Relaxed structures from a DFT study of Si on As's site at the As core of the 30° Shockley partial in GaAs (F-43m)

They can include metastable forms and reference structures, such as a clean host or a free molecule. Learned potentials proposed many of the starting structures, and made any amorphous part.

The defect in the dipole's cell (As287Ga288Si, charge -2, net moment 1 μB), relaxed in r2SCAN:
576
Lattice="21.4436 -19.6645 0.9696 20.3312 19.6645 -0.8532 0 0 16.0337" pbc="T T T"
As 12.492 9.406 -0.363
Ga 28.727 10.233 -0.285
As 17.193 6.13 -0.187
As 24.151 6.124 -0.153
Ga 19.512 6.94 -0.154
Ga 26.457 6.941 -0.205
As 19.488 9.394 -0.164
As 26.429 9.39 -0.207
Ga 14.826 10.214 -0.235
Ga 21.805 10.21 -0.157
As 14.853 12.676 -0.207
Ga 24.216 3.672 -0.1
As 21.808 12.663 -0.12
Ga 17.186 13.487 -0.131
Ga 24.12 13.484 -0.145
As 24.144 15.934 -0.07
Ga 15.202 0.401 0.039
As 17.247 15.942 -0.045
Ga 19.579 16.776 -0.015
As 12.963 -0.452 0.126
Ga 26.858 -2.857 0.235
Ga 12.971 -2.912 0.276
As 31.642 -3.583 0.393
Ga 10.739 -6.295 0.465
Ga 31.622 -6.065 0.493
As 10.751 -3.9 0.488
As 8.398 -7.004 0.602
Ga 6.114 -2.888 0.74
Ga 33.999 -2.806 0.861
As 6.147 -0.423 0.906
Ga 3.913 0.43 0.972
As 41.203 -0.424 1.107
Ga 38.922 0.412 1.164
As 4.224 2.879 1.212
As 34.161 -0.364 1.28
Ga 6.596 3.669 1.294
As 6.639 6.137 1.375
Ga 34.489 3.748 1.508
As 34.528 6.188 1.538
Ga 8.984 6.928 1.554
Ga 11.327 10.254 1.614
As 11.434 2.8 1.677
As 32.189 2.997 1.675
As 13.691 6.132 1.716
Ga 29.909 7.001 1.673
As 29.894 9.437 1.696
Si 9.58 -0.625 1.761
Ga 13.732 3.67 1.79
Ga 27.677 3.682 1.85
As 27.622 6.137 1.791
Ga 16.014 6.947 1.802
As 16.002 9.404 1.782
As 22.961 9.389 1.843
Ga 18.326 10.215 1.838
Ga 25.271 10.206 1.806
As 25.266 12.652 1.839
As 18.433 2.856 1.904
As 25.38 2.857 1.909
Ga 20.741 3.671 1.916
As 20.679 6.124 1.859
Ga 22.99 6.938 1.852
As 18.341 12.671 1.875
Ga 20.662 13.49 1.895
As 23.219 -0.419 2.047
As 30.041 -0.406 1.954
Ga 25.517 0.404 2.008
As 20.71 15.944 1.979
Ga 23.029 16.776 1.961
As 16.299 -0.418 2.09
Ga 11.693 0.351 2.052
Ga 18.584 0.405 2.056
As 18.727 -16.788 2.211
Ga 21.042 -15.959 2.18
As 21.043 -3.685 2.189
Ga 16.405 -2.871 2.208
Ga 23.353 -2.87 2.19
As 21.107 -13.502 2.254
Ga 16.5 -12.668 2.313
Ga 23.43 -12.686 2.266
As 16.504 -10.219 2.335
As 23.451 -10.227 2.291
Ga 18.812 -9.405 2.291
Ga 25.776 -9.414 2.336
As 18.79 -6.953 2.273
As 25.767 -6.955 2.307
Ga 14.159 -6.155 2.343
Ga 21.1 -6.138 2.256
As 14.118 -3.707 2.291
As 28.05 -3.677 2.283
Ga 30.371 -2.819 2.319
Ga 28.092 -6.134 2.377
Ga 9.559 -2.923 2.407
Ga 32.168 0.656 2.377
As 30.448 -10.256 2.481
Ga 11.883 -9.445 2.462
As 11.872 -7.014 2.483
As 32.792 -6.932 2.533
Ga 7.238 -6.19 2.622
As 7.267 -3.763 2.679
Ga 35.134 -6.149 2.756
As 35.189 -3.691 2.844
Ga 7.614 0.369 2.773
Ga 37.546 -2.89 2.94
As 2.817 -0.423 2.975
Ga 0.542 0.418 3.037
As 37.784 -0.436 3.153
Ga 35.504 0.367 3.248
As 7.792 2.818 3.288
As 35.616 2.855 3.462
Ga 10.163 3.587 3.592
As 10.165 6.078 3.587
Ga 33.38 6.995 3.563
As 12.495 9.41 3.646
Ga 31.083 3.851 3.69
As 31.05 6.265 3.681
Ga 12.491 6.932 3.693
Ga 28.739 10.234 3.722
As 14.931 2.853 3.835
As 28.84 2.864 3.842
As 17.191 6.128 3.822
Ga 26.464 6.953 3.801
As 19.491 9.396 3.844
As 26.434 9.402 3.799
Ga 14.826 10.222 3.774
As 14.848 12.686 3.805
As 21.914 2.854 3.931
Ga 17.247 3.671 3.887
Ga 24.215 3.673 3.907
As 24.159 6.126 3.854
Ga 19.51 6.94 3.856
Ga 21.809 10.214 3.852
As 21.82 12.67 3.887
Ga 17.181 13.49 3.883
Ga 24.136 13.495 3.859
As 24.187 15.95 3.932
Ga 22.055 0.402 4.041
Ga 28.911 0.383 3.979
As 17.236 15.946 3.976
Ga 19.567 16.776 3.999
As 12.802 -0.435 4.119
As 19.763 -0.416 4.062
As 26.627 -0.42 4.056
Ga 15.088 0.402 4.063
As 22.184 -16.784 4.176
Ga 17.578 -15.964 4.234
Ga 24.521 -15.959 4.191
As 17.574 -3.688 4.214
As 24.53 -3.691 4.219
Ga 19.872 -2.868 4.182
As 17.641 -13.505 4.3
As 24.588 -13.5 4.272
Ga 19.953 -12.684 4.267
Ga 26.924 -12.691 4.338
As 19.967 -10.227 4.293
Ga 22.284 -9.411 4.292
As 15.326 -6.96 4.339
As 22.266 -6.956 4.271
Ga 17.627 -6.139 4.278
Ga 24.586 -6.144 4.295
Ga 12.933 -2.883 4.282
Ga 26.847 -2.865 4.252
As 13.05 -10.238 4.441
As 26.952 -10.225 4.353
Ga 15.349 -9.406 4.351
As 29.298 -6.933 4.407
As 31.658 -3.582 4.399
Ga 29.286 -9.408 4.459
Ga 10.689 -6.149 4.473
Ga 31.628 -6.066 4.499
As 10.645 -3.701 4.458
As 8.392 -6.99 4.607
Ga 6.179 -2.884 4.718
As 6.388 -0.42 4.803
Ga 34.039 -2.844 4.855
Ga 4.087 0.41 4.933
Ga 32.253 0.652 4.86
As 41.154 -0.424 5.137
Ga 38.868 0.414 5.207
As 4.252 2.872 5.209
As 34.374 -0.431 5.277
Ga 6.611 3.672 5.276
As 6.649 6.138 5.376
Ga 34.51 3.754 5.486
As 34.536 6.193 5.545
As 32.227 2.977 5.639
Ga 8.992 6.925 5.556
Ga 11.328 10.256 5.623
As 11.395 2.798 5.682
As 13.681 6.118 5.727
Ga 29.903 7.013 5.712
As 29.891 9.447 5.718
Ga 13.718 3.651 5.802
Ga 27.668 3.688 5.828
As 27.617 6.142 5.8
Ga 16.007 6.938 5.809
As 15.999 9.398 5.788
Ga 18.325 10.211 5.845
Ga 25.273 10.209 5.815
As 30.241 -0.349 5.947
As 18.434 2.857 5.912
As 25.374 2.858 5.918
Ga 20.742 3.671 5.925
As 20.681 6.124 5.867
Ga 22.992 6.939 5.858
As 22.963 9.391 5.851
As 18.346 12.667 5.88
As 25.266 12.656 5.851
Ga 20.668 13.49 5.899
Ga 18.584 0.405 6.044
Ga 25.48 0.404 6.046
As 20.725 15.945 5.978
Ga 23.047 16.784 5.955
As 16.298 -0.418 6.064
As 23.192 -0.422 6.073
Ga 11.607 0.367 6.108
As 18.717 -16.787 6.223
Ga 21.037 -15.959 6.192
As 21.038 -3.686 6.202
Ga 16.397 -2.869 6.205
Ga 23.347 -2.872 6.203
As 21.105 -13.502 6.263
Ga 16.506 -12.664 6.319
Ga 23.428 -12.681 6.275
As 16.505 -10.215 6.347
As 23.453 -10.223 6.299
Ga 18.813 -9.403 6.302
Ga 25.78 -9.409 6.345
As 18.787 -6.951 6.286
As 25.776 -6.948 6.314
Ga 14.155 -6.148 6.343
Ga 21.097 -6.139 6.268
As 14.107 -3.701 6.28
As 28.074 -3.658 6.287
Ga 30.4 -2.783 6.318
Ga 11.878 -9.43 6.447
As 11.862 -6.995 6.444
Ga 28.104 -6.121 6.383
As 30.452 -10.259 6.489
As 32.789 -6.931 6.545
Ga 9.544 -2.97 6.549
Ga 7.238 -6.186 6.636
As 7.242 -3.752 6.712
Ga 35.13 -6.147 6.776
As 35.175 -3.687 6.879
As 2.879 -0.415 6.922
Ga 7.407 0.395 6.915
Ga 37.527 -2.878 6.96
As 9.584 -0.604 7.018
Ga 0.593 0.416 7.001
As 37.703 -0.418 7.204
Ga 35.41 0.444 7.335
As 7.767 2.832 7.297
As 35.6 2.901 7.481
Ga 10.155 3.576 7.618
As 10.158 6.069 7.599
Ga 33.374 6.997 7.568
Ga 31.084 3.733 7.675
As 31.07 6.184 7.678
Ga 12.485 6.927 7.702
As 12.493 9.405 7.654
Ga 28.726 10.243 7.732
As 14.936 2.845 7.843
As 28.812 2.887 7.839
As 17.192 6.13 7.829
Ga 26.458 6.945 7.812
As 26.43 9.395 7.809
Ga 14.827 10.214 7.782
As 14.855 12.676 7.811
Ga 28.997 0.443 7.911
As 21.911 2.852 7.942
Ga 17.244 3.674 7.894
Ga 24.215 3.673 7.917
As 24.152 6.126 7.864
Ga 19.511 6.941 7.864
As 19.49 9.396 7.853
Ga 21.807 10.213 7.86
As 21.813 12.667 7.897
Ga 17.188 13.488 7.885
Ga 24.127 13.492 7.87
As 24.161 15.944 7.945
As 26.699 -0.408 8.031
As 17.253 15.943 7.972
Ga 19.586 16.777 8
As 12.894 -0.434 8.112
As 19.725 -0.416 8.08
Ga 15.154 0.394 8.065
Ga 22.023 0.4 8.06
As 22.197 -16.785 8.177
Ga 17.581 -15.959 8.248
Ga 24.532 -15.963 8.188
As 17.556 -3.684 8.223
As 24.54 -3.684 8.224
Ga 19.858 -2.868 8.192
As 17.641 -13.501 8.31
As 24.593 -13.503 8.273
Ga 19.954 -12.683 8.276
Ga 26.929 -12.698 8.342
As 19.971 -10.227 8.3
Ga 22.288 -9.41 8.3
As 15.31 -6.955 8.348
As 22.273 -6.954 8.277
Ga 17.615 -6.136 8.287
Ga 24.592 -6.14 8.301
Ga 12.95 -2.889 8.29
Ga 26.859 -2.857 8.252
As 13.031 -10.221 8.447
As 26.953 -10.23 8.361
Ga 15.338 -9.405 8.359
As 29.294 -6.935 8.417
As 31.642 -3.584 8.41
Ga 29.286 -9.412 8.466
Ga 10.729 -6.248 8.489
Ga 31.623 -6.066 8.51
As 10.715 -3.843 8.492
As 8.397 -6.991 8.617
Ga 6.135 -2.87 8.746
Ga 33.999 -2.807 8.878
As 6.219 -0.406 8.913
Ga 3.962 0.419 8.981
As 41.219 -0.424 9.118
Ga 38.934 0.411 9.178
As 4.229 2.875 9.226
As 34.16 -0.364 9.296
Ga 6.596 3.666 9.295
As 6.642 6.134 9.39
Ga 34.49 3.748 9.522
As 34.529 6.188 9.552
Ga 8.987 6.92 9.568
Ga 11.327 10.252 9.631
As 11.411 2.791 9.698
As 32.189 2.997 9.691
As 13.683 6.122 9.734
Ga 29.909 7.004 9.689
As 29.892 9.441 9.711
Ga 13.722 3.657 9.807
As 27.622 6.138 9.807
Ga 16.008 6.939 9.818
As 15.999 9.399 9.799
Ga 25.272 10.209 9.823
As 9.507 -0.611 9.945
As 18.426 2.855 9.921
As 25.381 2.858 9.925
Ga 20.737 3.669 9.933
Ga 27.678 3.683 9.866
As 20.677 6.123 9.876
Ga 22.989 6.938 9.869
As 22.962 9.39 9.861
Ga 18.324 10.212 9.854
As 18.341 12.669 9.892
As 25.266 12.656 9.857
Ga 20.663 13.49 9.911
As 30.041 -0.407 9.97
Ga 25.518 0.405 10.024
As 20.715 15.945 9.996
Ga 23.037 16.779 9.976
As 16.264 -0.416 10.117
As 23.22 -0.419 10.061
Ga 11.692 0.358 10.096
Ga 18.559 0.404 10.077
As 18.731 -16.789 10.227
Ga 21.047 -15.961 10.195
As 21.042 -3.686 10.203
Ga 16.392 -2.867 10.226
Ga 23.352 -2.871 10.206
As 21.11 -13.504 10.27
Ga 16.501 -12.668 10.328
Ga 23.433 -12.687 10.281
As 16.504 -10.219 10.349
As 23.452 -10.229 10.307
Ga 18.813 -9.405 10.306
As 18.79 -6.953 10.287
As 25.768 -6.957 10.323
Ga 21.1 -6.138 10.272
As 14.099 -3.694 10.306
As 28.051 -3.678 10.299
Ga 30.371 -2.819 10.336
Ga 25.777 -9.415 10.352
Ga 14.15 -6.144 10.362
Ga 28.093 -6.135 10.393
Ga 32.168 0.656 10.392
As 30.45 -10.262 10.498
Ga 11.877 -9.428 10.479
As 11.859 -6.99 10.505
Ga 9.552 -2.959 10.48
As 32.792 -6.934 10.55
Ga 7.239 -6.187 10.641
As 7.252 -3.752 10.706
Ga 35.134 -6.15 10.773
As 35.189 -3.692 10.86
Ga 7.526 0.39 10.914
Ga 37.547 -2.89 10.955
As 2.839 -0.421 10.986
Ga 0.557 0.416 11.048
As 37.786 -0.437 11.164
Ga 35.505 0.366 11.261
As 7.782 2.832 11.31
As 35.617 2.855 11.477
Ga 10.16 3.575 11.627
As 10.161 6.068 11.609
Ga 33.381 6.992 11.575
Ga 31.083 3.851 11.706
As 31.051 6.264 11.696
Ga 12.487 6.925 11.712
As 12.493 9.404 11.664
Ga 28.739 10.232 11.739
As 17.186 6.122 11.839
Ga 26.464 6.953 11.817
As 26.433 9.402 11.817
Ga 14.824 10.218 11.791
As 14.846 12.682 11.822
As 14.92 2.845 11.855
As 21.915 2.854 11.947
As 28.84 2.864 11.857
Ga 17.24 3.665 11.906
Ga 24.216 3.672 11.923
As 24.158 6.126 11.87
Ga 19.506 6.937 11.873
As 19.488 9.392 11.86
Ga 21.806 10.211 11.869
As 21.816 12.666 11.905
Ga 17.179 13.488 11.899
Ga 24.132 13.49 11.88
Ga 28.912 0.383 11.994
As 17.234 15.944 11.992
As 24.176 15.945 11.956
Ga 19.565 16.776 12.013
As 19.764 -0.418 12.071
As 26.628 -0.42 12.071
Ga 15.05 0.394 12.104
Ga 22.056 0.402 12.053
As 22.188 -16.785 12.193
Ga 17.579 -15.964 12.248
Ga 24.523 -15.961 12.205
As 17.573 -3.69 12.226
As 24.53 -3.691 12.234
Ga 19.872 -2.87 12.196
As 12.74 -0.435 12.202
As 17.642 -13.506 12.315
As 24.588 -13.501 12.288
Ga 19.953 -12.685 12.281
As 19.968 -10.228 12.307
Ga 22.284 -9.412 12.307
As 15.327 -6.961 12.349
As 22.267 -6.957 12.286
Ga 17.628 -6.14 12.292
Ga 24.586 -6.145 12.311
Ga 12.932 -2.882 12.313
Ga 26.847 -2.865 12.268
Ga 26.925 -12.694 12.353
As 13.051 -10.24 12.449
As 26.952 -10.227 12.37
Ga 15.349 -9.407 12.364
As 29.298 -6.934 12.424
As 31.658 -3.582 12.415
Ga 29.287 -9.41 12.475
Ga 10.684 -6.146 12.514
Ga 31.628 -6.066 12.516
As 10.642 -3.689 12.536
As 8.389 -6.991 12.627
Ga 6.167 -2.901 12.756
Ga 34.039 -2.844 12.87
As 6.337 -0.438 12.902
Ga 32.253 0.652 12.875
Ga 4.048 0.413 12.983
As 41.152 -0.424 13.144
Ga 38.866 0.413 13.218
As 4.243 2.873 13.232
As 34.375 -0.431 13.291
Ga 6.601 3.674 13.306
As 6.644 6.139 13.396
Ga 34.511 3.753 13.5
As 34.537 6.191 13.558
Ga 8.988 6.925 13.576
Ga 11.326 10.255 13.64
As 11.376 2.772 13.725
As 32.227 2.976 13.654
As 13.672 6.106 13.747
Ga 29.904 7.009 13.728
As 29.892 9.442 13.733
Ga 13.708 3.635 13.825
Ga 27.669 3.686 13.844
As 27.617 6.14 13.816
Ga 16.001 6.93 13.827
As 15.995 9.392 13.805
Ga 25.272 10.205 13.833
As 18.436 2.855 13.927
As 25.374 2.857 13.934
Ga 20.744 3.67 13.94
As 20.681 6.123 13.883
Ga 22.992 6.937 13.874
As 22.962 9.389 13.868
Ga 18.321 10.206 13.861
As 18.341 12.663 13.896
As 25.263 12.651 13.871
Ga 20.662 13.486 13.917
As 30.241 -0.349 13.964
As 20.713 15.941 13.996
Ga 23.032 16.779 13.978
As 16.313 -0.424 14.072
As 23.194 -0.422 14.085
Ga 18.595 0.404 14.053
Ga 25.481 0.403 14.06
As 18.716 -16.787 14.239
Ga 21.036 -15.959 14.207
As 21.039 -3.688 14.216
Ga 16.407 -2.876 14.222
Ga 23.348 -2.873 14.217
As 21.104 -13.501 14.279
Ga 16.506 -12.665 14.333
Ga 23.428 -12.681 14.291
As 23.452 -10.223 14.315
Ga 18.814 -9.404 14.317
As 18.789 -6.953 14.3
As 25.776 -6.948 14.331
Ga 21.099 -6.14 14.283
As 14.119 -3.711 14.296
As 28.074 -3.658 14.304
Ga 30.399 -2.782 14.334
Ga 11.593 0.352 14.271
As 16.506 -10.217 14.36
Ga 25.78 -9.409 14.361
Ga 14.163 -6.158 14.358
Ga 28.104 -6.12 14.399
As 30.45 -10.259 14.506
Ga 11.883 -9.45 14.459
As 11.875 -7.019 14.457
As 32.788 -6.932 14.561
Ga 9.537 -2.988 14.65
Ga 7.237 -6.199 14.658
As 7.233 -3.766 14.745
Ga 35.129 -6.147 14.792
As 35.173 -3.688 14.895
Ga 37.525 -2.878 14.975
As 2.838 -0.419 14.953
Ga 0.563 0.419 15.021
Ga 7.352 0.4 14.993
As 37.702 -0.418 15.218
As 9.518 -0.616 15.312
As 7.758 2.836 15.325
Ga 35.409 0.445 15.35
As 35.599 2.902 15.498
As 10.153 6.076 15.619
Ga 33.376 6.989 15.584
Ga 10.154 3.587 15.656
Ga 31.084 3.731 15.692
As 31.071 6.181 15.695
Ga 12.484 6.928 15.721
Ga 28.997 0.442 15.928
As 14.944 2.846 15.862
As 28.812 2.886 15.856
Ga 17.251 3.676 15.909
As 26.698 -0.409 16.048
As 21.913 2.852 15.958
As 19.736 -0.417 16.09
Ga 22.03 0.399 16.074
As 22.189 -16.784 16.195
Ga 24.525 -15.959 16.211
As 17.565 -3.689 16.239
As 24.539 -3.684 16.241
Ga 19.865 -2.869 16.207
Ga 17.579 -15.958 16.264
As 17.64 -13.5 16.327
As 24.589 -13.501 16.292
Ga 19.952 -12.683 16.293
As 19.97 -10.226 16.317
Ga 22.287 -9.41 16.317
As 22.272 -6.954 16.294
Ga 17.621 -6.14 16.303
Ga 24.592 -6.139 16.318
Ga 26.926 -12.696 16.362
As 26.951 -10.229 16.378
Ga 15.341 -9.411 16.374
As 15.318 -6.963 16.363
As 29.293 -6.934 16.433
As 13.035 -10.232 16.462
Ga 29.284 -9.409 16.483
